Relaxed surfaces of Cu3N6La2Sr4Ba6O6 (Immm)

Miller indices refer to the conventional cell with roughly a = 3.8 Å, b = 11.4 Å, c = 23.6 Å. A slab's termination, or an adsorbate's site, needn't be the most stable one. Unless it was free, the lattice is the bulk crystal's, which may come from another functional.

A (001) slab with Ba8O6 beyond the crystal's formula (20 Ba, 6 Cu, 4 La, 12 N, 18 O and 8 Sr atoms), relaxed in PBEsol:
68
Lattice="3.8073 0 0 0 22.8645 0 0 0 31.0313" pbc="T T F"
Ba 1.904 9.304 8.171
Ba 1.904 21.201 8.191
Ba 1.904 1.963 8.265
O 0 7.701 8.317
O 0 22.787 8.276
O 0 3.861 8.378
Ba 1.904 5.65 8.374
O 1.904 9.575 10.605
O 1.904 20.9 10.639
O 1.904 1.868 10.784
Ba 0 15.207 11.039
Ba 0 18.97 11.049
Ba 0 3.727 11.083
O 1.904 5.733 11.087
Ba 0 7.744 11.064
Ba 0 11.579 11.089
Ba 0 22.812 11.086
O 1.904 13.418 11.308
O 1.904 17.113 11.433
La 1.904 5.728 13.564
N 0 11.357 13.627
N 0 19.008 13.594
N 0 0.02 13.699
Sr 1.904 1.87 13.67
N 0 3.958 13.683
N 0 7.466 13.659
Sr 1.904 9.569 13.679
Sr 1.904 13.331 13.692
N 0 15.397 13.732
La 1.904 17.137 13.669
Sr 1.904 20.966 13.68
Cu 0 0.052 15.544
Cu 0 3.974 15.524
Cu 0 7.458 15.508
Cu 0 11.38 15.487
Cu 0 18.993 15.461
Cu 0 15.304 15.57
N 0 7.475 17.349
N 0 11.413 17.333
N 0 18.9 17.299
Sr 1.904 20.966 17.339
N 0 0.075 17.404
Sr 1.904 1.863 17.352
N 0 3.966 17.373
Sr 1.904 9.562 17.361
Sr 1.904 13.331 17.351
N 0 15.289 17.438
La 1.904 17.16 17.362
La 1.904 5.704 17.468
O 1.904 17.184 19.598
O 1.904 20.879 19.724
O 1.904 5.699 19.944
Ba 0 7.705 19.948
Ba 0 11.484 19.945
Ba 0 22.718 19.942
Ba 0 3.688 19.967
Ba 0 15.327 19.983
Ba 0 19.09 19.992
O 1.904 9.564 20.247
O 1.904 1.857 20.427
O 1.904 13.397 20.392
O 0 3.731 22.714
Ba 1.904 5.783 22.658
O 0 7.571 22.653
Ba 1.904 9.469 22.766
O 0 11.51 22.755
Ba 1.904 13.096 22.84
Ba 1.904 2.129 22.86

A (001) slab with Ba12O10 beyond the crystal's formula (24 Ba, 6 Cu, 4 La, 12 N, 22 O and 8 Sr atoms), relaxed in PBEsol:
76
Lattice="3.8073 0 0 0 22.8645 0 0 0 31.0313" pbc="T T F"
Ba 1.904 9.174 8.086
Ba 1.904 13.69 8.086
Ba 1.904 1.836 8.327
Ba 1.904 5.548 8.31
O 0 7.574 8.263
O 0 15.291 8.263
Ba 1.904 17.317 8.31
Ba 1.904 21.028 8.327
O 0 0 8.43
O 0 3.833 8.403
O 0 19.032 8.403
O 1.904 9.525 10.56
O 1.904 13.34 10.56
O 1.904 1.891 10.935
O 1.904 20.973 10.935
Ba 0 7.668 11.015
Ba 0 11.432 10.956
Ba 0 15.197 11.015
Ba 0 3.73 11.086
O 1.904 5.72 11.142
O 1.904 17.144 11.142
Ba 0 19.134 11.086
Ba 0 0 11.153
N 0 11.432 13.488
La 1.904 5.733 13.571
N 0 7.509 13.626
Sr 1.904 9.564 13.623
Sr 1.904 13.301 13.623
N 0 15.356 13.626
La 1.904 17.131 13.571
Sr 1.904 1.887 13.706
N 0 3.969 13.717
N 0 18.896 13.717
Sr 1.904 20.978 13.706
N 0 0 13.833
Cu 0 11.432 15.37
Cu 0 7.483 15.477
Cu 0 15.381 15.477
Cu 0 3.949 15.554
Cu 0 18.916 15.554
Cu 0 0 15.661
N 0 11.432 17.199
N 0 7.464 17.314
Sr 1.904 9.545 17.325
Sr 1.904 13.319 17.325
N 0 15.401 17.314
Sr 1.904 1.868 17.408
N 0 3.924 17.405
N 0 18.941 17.405
Sr 1.904 20.996 17.408
N 0 0 17.543
La 1.904 5.699 17.46
La 1.904 17.166 17.46
O 1.904 5.712 19.889
Ba 0 7.702 19.945
Ba 0 11.432 19.879
Ba 0 15.163 19.945
O 1.904 17.152 19.889
Ba 0 3.765 20.017
Ba 0 19.1 20.017
Ba 0 0 20.075
O 1.904 9.541 20.096
O 1.904 13.323 20.096
O 1.904 1.907 20.471
O 1.904 20.957 20.471
O 0 7.6 22.628
O 0 11.432 22.601
O 0 15.265 22.628
Ba 1.904 5.884 22.722
Ba 1.904 9.596 22.705
Ba 1.904 13.268 22.705
Ba 1.904 16.98 22.722
O 0 3.858 22.768
O 0 19.006 22.768
Ba 1.904 2.258 22.945
Ba 1.904 20.606 22.945

A (001) slab with Ba4O2 beyond the crystal's formula (16 Ba, 6 Cu, 4 La, 12 N, 14 O and 8 Sr atoms), relaxed in PBEsol:
60
Lattice="3.8073 0 0 0 22.8645 0 0 0 31.0313" pbc="T T F"
O 0 0 8.174
Ba 1.904 1.758 8.162
Ba 1.904 21.107 8.162
O 1.904 1.932 10.538
O 1.904 20.932 10.538
Ba 0 0 11.043
Ba 0 3.918 11.053
Ba 0 7.719 11.078
Ba 0 11.432 11.149
Ba 0 15.145 11.078
Ba 0 18.946 11.053
O 1.904 9.497 11.312
O 1.904 13.367 11.312
O 1.904 5.75 11.429
O 1.904 17.115 11.429
N 0 0 13.597
N 0 3.857 13.584
N 0 19.007 13.584
Sr 1.904 1.884 13.67
La 1.904 5.728 13.671
N 0 7.453 13.745
Sr 1.904 9.552 13.706
N 0 11.432 13.749
Sr 1.904 13.313 13.706
N 0 15.412 13.745
La 1.904 17.136 13.671
Sr 1.904 20.981 13.67
Cu 0 0 15.454
Cu 0 3.876 15.451
Cu 0 18.989 15.451
Cu 0 7.556 15.581
Cu 0 11.432 15.578
Cu 0 15.308 15.581
N 0 0 17.282
Sr 1.904 1.88 17.326
N 0 3.979 17.286
N 0 18.885 17.286
Sr 1.904 20.984 17.326
La 1.904 5.704 17.361
N 0 7.575 17.448
Sr 1.904 9.548 17.361
N 0 11.432 17.434
Sr 1.904 13.316 17.361
N 0 15.29 17.448
La 1.904 17.161 17.361
O 1.904 5.683 19.602
O 1.904 17.182 19.602
O 1.904 1.935 19.72
O 1.904 20.929 19.72
Ba 0 0 19.882
Ba 0 3.713 19.953
Ba 0 7.514 19.978
Ba 0 11.432 19.988
Ba 0 15.35 19.978
Ba 0 19.152 19.953
O 1.904 9.5 20.493
O 1.904 13.365 20.493
Ba 1.904 9.675 22.87
O 0 11.432 22.857
Ba 1.904 13.19 22.87

A (001) slab (6 Ba, 3 Cu, 2 La, 6 N, 6 O and 4 Sr atoms), relaxed in PBEsol:
27
Lattice="3.8073 0 0 0 11.4323 0 0 0 24.8373" pbc="T T F"
Ba 0 0 8.01
Ba 0 3.745 7.967
Ba 0 7.687 7.967
O 1.904 1.939 8.164
O 1.904 9.494 8.164
O 1.904 5.716 8.284
La 1.904 5.716 10.528
N 0 0 10.6
Sr 1.904 1.894 10.574
N 0 3.945 10.583
N 0 7.487 10.583
Sr 1.904 9.539 10.574
Cu 0 0 12.419
Cu 0 3.913 12.419
Cu 0 7.519 12.419
N 0 0 14.238
Sr 1.904 1.894 14.263
N 0 3.945 14.254
La 1.904 5.716 14.31
N 0 7.487 14.254
Sr 1.904 9.539 14.263
O 1.904 5.716 16.553
O 1.904 1.939 16.673
O 1.904 9.494 16.673
Ba 0 0 16.827
Ba 0 3.745 16.871
Ba 0 7.687 16.871

A (001) slab with Ba6Cu3La2N6Sr4O4 beyond the crystal's formula (24 Ba, 12 Cu, 8 La, 24 N, 22 O and 16 Sr atoms), relaxed in PBEsol:
106
Lattice="7.6147 0 0 0 11.4323 0 0 0 36.6473" pbc="T T F"
Ba 0.092 3.855 7.997
Ba 3.717 3.855 7.996
Ba 3.823 7.676 8.005
Ba 7.601 7.676 8.005
Ba 0.08 11.342 8.053
Ba 3.73 11.342 8.053
O 1.904 1.954 8.157
O 5.712 9.505 8.172
O 1.905 9.587 8.188
O 1.904 5.636 8.292
O 5.712 5.717 8.285
N 3.827 3.921 10.515
N 7.597 3.921 10.516
La 5.712 5.71 10.548
N 0.021 7.484 10.542
N 3.788 7.484 10.542
N 3.831 0.025 10.572
N 7.592 0.025 10.572
Sr 1.904 1.9 10.578
La 1.904 5.724 10.608
Sr 5.712 9.543 10.599
Sr 1.904 9.536 10.652
Sr 5.712 1.886 10.82
Cu 3.816 0.014 12.425
Cu 7.607 0.013 12.424
Cu 3.813 3.912 12.386
Cu 7.609 3.912 12.387
Cu 0.005 7.508 12.402
Cu 3.803 7.508 12.402
N 0.004 3.947 14.211
N 3.804 3.948 14.21
N 0.001 7.484 14.232
N 3.807 7.484 14.232
N 0.001 0 14.251
N 3.807 0.001 14.252
Sr 1.903 1.898 14.303
La 1.904 5.721 14.347
La 5.711 5.718 14.324
Sr 1.904 9.531 14.324
Sr 5.711 9.537 14.308
Sr 5.712 1.899 14.374
O 1.903 5.716 16.627
O 5.712 5.709 16.609
O 1.903 1.932 16.84
O 1.905 9.503 16.838
O 5.71 9.509 16.836
Ba 0.006 11.424 16.837
Ba 3.801 11.426 16.836
O 5.712 1.93 16.857
Ba 0.004 3.789 16.943
Ba 3.803 3.789 16.943
Ba 3.813 7.649 16.934
Ba 7.609 7.652 16.933
Ba 1.899 1.927 19.704
Ba 5.715 1.927 19.705
Ba 1.91 9.496 19.714
Ba 5.705 9.5 19.713
O 0.001 3.784 19.807
O 3.806 3.786 19.79
Ba 1.897 5.724 19.81
Ba 5.717 5.723 19.811
O 3.808 7.639 19.812
O 7.613 7.645 19.809
O 0.001 0.001 20.021
O 3.807 0.007 20.039
Sr 0 3.818 22.344
Sr 3.807 3.818 22.273
Sr -0.001 7.617 22.323
Sr 3.808 7.611 22.339
La 0 11.428 22.3
La 3.807 11.431 22.323
N 1.9 1.769 22.436
N 5.714 1.769 22.437
N 1.903 5.716 22.396
N 5.711 5.715 22.395
N 1.903 9.664 22.416
N 5.711 9.665 22.416
Cu 1.912 5.703 24.223
Cu 5.703 5.703 24.222
Cu 1.899 9.64 24.245
Cu 5.715 9.641 24.245
Cu 1.909 1.804 24.26
Cu 5.705 1.804 24.261
Sr 3.807 3.83 25.828
Sr -0.001 7.613 25.996
Sr 3.807 7.605 26.048
La -0.001 11.424 26.039
La 3.807 0.006 26.099
N 1.921 1.795 26.131
N 5.692 1.795 26.132
Sr -0.001 3.817 26.07
N 1.926 5.691 26.075
N 5.687 5.691 26.075
N 1.883 9.664 26.105
N 5.73 9.664 26.105
O 3.807 0 28.362
O -0.001 0.08 28.356
O -0.001 3.762 28.49
O 3.807 7.643 28.475
O 7.614 7.562 28.459
Ba 1.824 5.807 28.594
Ba 5.788 5.807 28.594
Ba 1.917 9.473 28.642
Ba 5.696 9.473 28.642
Ba 1.811 1.861 28.65
Ba 5.802 1.861 28.651

A (001) slab with Ba6Cu3La2N4Sr4O4 beyond the crystal's formula (24 Ba, 12 Cu, 8 La, 22 N, 22 O and 16 Sr atoms), relaxed in PBEsol:
104
Lattice="3.8073 0 0 0 22.8645 0 0 0 36.6473" pbc="T T F"
Ba 0 0.047 7.903
Ba 0 15.534 7.901
Ba 0 3.752 8.049
Ba 0 7.547 8.009
Ba 0 11.124 7.983
Ba 0 19.218 8.008
O 1.904 9.481 8.159
O 1.904 1.801 8.319
O 1.904 5.653 8.338
O 1.904 17.175 8.254
O 1.904 21.061 8.299
N 0 15.395 10.392
N 0 7.46 10.537
N 0 11.463 10.466
N 0 18.976 10.521
N 0 3.87 10.586
La 1.904 5.739 10.617
Sr 1.904 9.521 10.624
Sr 1.904 13.295 10.635
La 1.904 17.129 10.583
Sr 1.904 2.059 10.701
Sr 1.904 20.816 10.684
Cu 0 11.46 12.349
Cu 0 15.347 12.294
Cu 0 7.501 12.411
Cu 0 18.946 12.401
Cu 0 3.911 12.46
Cu 0 22.862 12.48
N 0 15.388 14.109
N 0 7.484 14.238
N 0 11.434 14.182
N 0 18.907 14.22
N 0 0.004 14.307
N 0 3.949 14.287
Sr 1.904 9.535 14.293
Sr 1.904 13.316 14.273
La 1.904 17.143 14.314
Sr 1.904 20.978 14.345
Sr 1.904 1.907 14.375
La 1.904 5.722 14.369
O 1.904 17.131 16.595
O 1.904 5.723 16.659
O 1.904 9.522 16.821
Ba 0 11.424 16.781
O 1.904 13.373 16.78
Ba 0 0.003 16.888
O 1.904 1.919 16.911
Ba 0 7.66 16.94
Ba 0 15.198 16.906
Ba 0 19.074 16.929
O 1.904 20.929 16.86
Ba 0 3.806 16.972
Ba 1.904 1.951 19.741
Ba 1.904 9.488 19.708
Ba 1.904 13.343 19.675
O 0 15.229 19.737
Ba 1.904 20.939 19.718
O 0 7.627 19.826
Ba 1.904 17.145 19.76
O 0 19.084 19.787
O 0 3.776 19.867
Ba 1.904 5.724 19.866
O 0 11.425 19.989
O 0 0.017 20.052
La 0 0.005 22.333
La 0 11.426 22.278
Sr 0 15.242 22.272
N 1.904 17.144 22.34
Sr 0 19.035 22.302
Sr 0 3.833 22.374
Sr 0 7.613 22.355
N 1.904 9.665 22.409
N 1.904 13.199 22.36
N 1.904 21.106 22.428
N 1.904 1.76 22.538
N 1.904 5.715 22.465
Cu 1.904 9.647 24.236
Cu 1.904 13.238 24.187
Cu 1.904 17.151 24.167
Cu 1.904 21.067 24.246
Cu 1.904 5.688 24.298
Cu 1.904 1.802 24.353
Sr 0 15.089 25.946
Sr 0 3.854 26.013
Sr 0 7.627 26.023
La 0 11.409 26.03
Sr 0 19.197 25.964
La 0 0.019 26.064
N 1.904 9.689 26.111
N 1.904 13.279 26.061
N 1.904 21.037 26.127
N 1.904 5.686 26.181
N 1.904 1.754 26.255
O 0 11.495 28.309
O 0 15.347 28.328
O 0 18.952 28.348
O 0 22.838 28.393
O 0 7.668 28.489
Ba 1.904 9.601 28.638
Ba 1.904 13.396 28.598
Ba 1.904 20.794 28.639
Ba 1.904 1.614 28.747
Ba 1.904 6.024 28.665
Ba 1.904 17.102 28.745

A (001) slab with Ba6Cu3La2N6Sr4O4 beyond the crystal's formula (12 Ba, 6 Cu, 4 La, 12 N, 10 O and 8 Sr atoms), relaxed in PBEsol:
52
Lattice="3.8073 0 0 0 11.4323 0 0 0 36.6473" pbc="T T F"
Ba 0 4.042 7.991
Ba 0 7.662 8.046
Ba 0 11.187 8.047
O 1.904 9.532 8.201
O 1.904 5.684 8.305
N 0 0.027 10.524
N 0 3.914 10.468
N 0 7.473 10.541
La 1.904 5.721 10.643
Sr 1.904 1.879 10.715
Sr 1.904 9.538 10.673
Cu 0 0.026 12.404
Cu 0 3.898 12.362
Cu 0 7.506 12.413
N 0 0.002 14.236
N 0 3.952 14.18
N 0 7.48 14.236
Sr 1.904 1.893 14.334
La 1.904 5.717 14.347
Sr 1.904 9.542 14.323
O 1.904 5.706 16.627
O 1.904 9.508 16.845
Ba 0 11.427 16.822
O 1.904 1.936 16.855
Ba 0 3.787 16.947
Ba 0 7.651 16.939
Ba 1.904 1.929 19.701
Ba 1.904 9.498 19.708
O 0 3.78 19.793
Ba 1.904 5.722 19.825
O 0 7.641 19.803
O 0 0.01 20.02
Sr 0 3.823 22.313
Sr 0 7.607 22.324
La 0 11.431 22.301
N 1.904 5.714 22.411
N 1.904 9.668 22.411
N 1.904 1.765 22.467
Cu 1.904 5.691 24.243
Cu 1.904 9.643 24.234
Cu 1.904 1.818 24.286
Sr 0 3.837 25.932
Sr 0 7.61 25.974
La 0 11.428 26.004
N 1.904 5.689 26.123
N 1.904 9.676 26.106
N 1.904 1.803 26.179
O 0 0.032 28.342
O 0 7.616 28.446
Ba 1.904 5.961 28.601
Ba 1.904 9.486 28.602
Ba 1.904 1.674 28.656

A (001) slab with Ba6O4 beyond the crystal's formula (18 Ba, 6 Cu, 4 La, 12 N, 16 O and 8 Sr atoms), relaxed in PBEsol:
64
Lattice="3.8073 0 0 0 22.8645 0 0 0 30.6133" pbc="T T F"
Ba 1.904 13.546 7.974
Ba 1.904 20.751 7.974
O 0 15.2 8.121
O 0 19.097 8.121
Ba 1.904 17.148 8.211
O 1.904 13.312 10.387
O 1.904 20.985 10.387
Ba 0 3.794 10.848
Ba 0 7.638 10.848
O 1.904 17.148 10.829
Ba 0 0.169 10.901
Ba 0 11.263 10.901
Ba 0 15.108 10.88
Ba 0 19.189 10.88
O 1.904 1.959 11.1
O 1.904 9.473 11.1
O 1.904 5.716 11.186
La 1.904 5.716 13.435
La 1.904 17.148 13.352
Sr 1.904 1.918 13.494
N 0 3.929 13.461
N 0 7.503 13.461
Sr 1.904 9.515 13.494
N 0 11.523 13.451
Sr 1.904 13.296 13.481
N 0 15.406 13.46
N 0 18.891 13.46
Sr 1.904 21.001 13.481
N 0 22.774 13.451
Cu 0 3.908 15.307
Cu 0 7.524 15.307
Cu 0 11.531 15.307
Cu 0 15.422 15.307
Cu 0 18.875 15.307
Cu 0 22.765 15.307
Sr 1.904 1.918 17.119
Sr 1.904 9.515 17.119
Sr 1.904 13.296 17.133
Sr 1.904 21.001 17.133
N 0 3.929 17.152
La 1.904 5.716 17.179
N 0 7.503 17.152
N 0 11.523 17.163
N 0 15.406 17.153
N 0 18.891 17.153
N 0 22.774 17.163
La 1.904 17.148 17.261
O 1.904 5.716 19.428
O 1.904 1.959 19.514
O 1.904 9.473 19.514
Ba 0 0.169 19.713
Ba 0 11.263 19.713
Ba 0 15.108 19.734
Ba 0 19.189 19.734
Ba 0 3.794 19.765
Ba 0 7.638 19.765
O 1.904 17.148 19.785
O 1.904 13.312 20.227
O 1.904 20.985 20.227
Ba 1.904 17.148 22.403
O 0 15.2 22.493
O 0 19.097 22.493
Ba 1.904 13.546 22.64
Ba 1.904 20.751 22.64
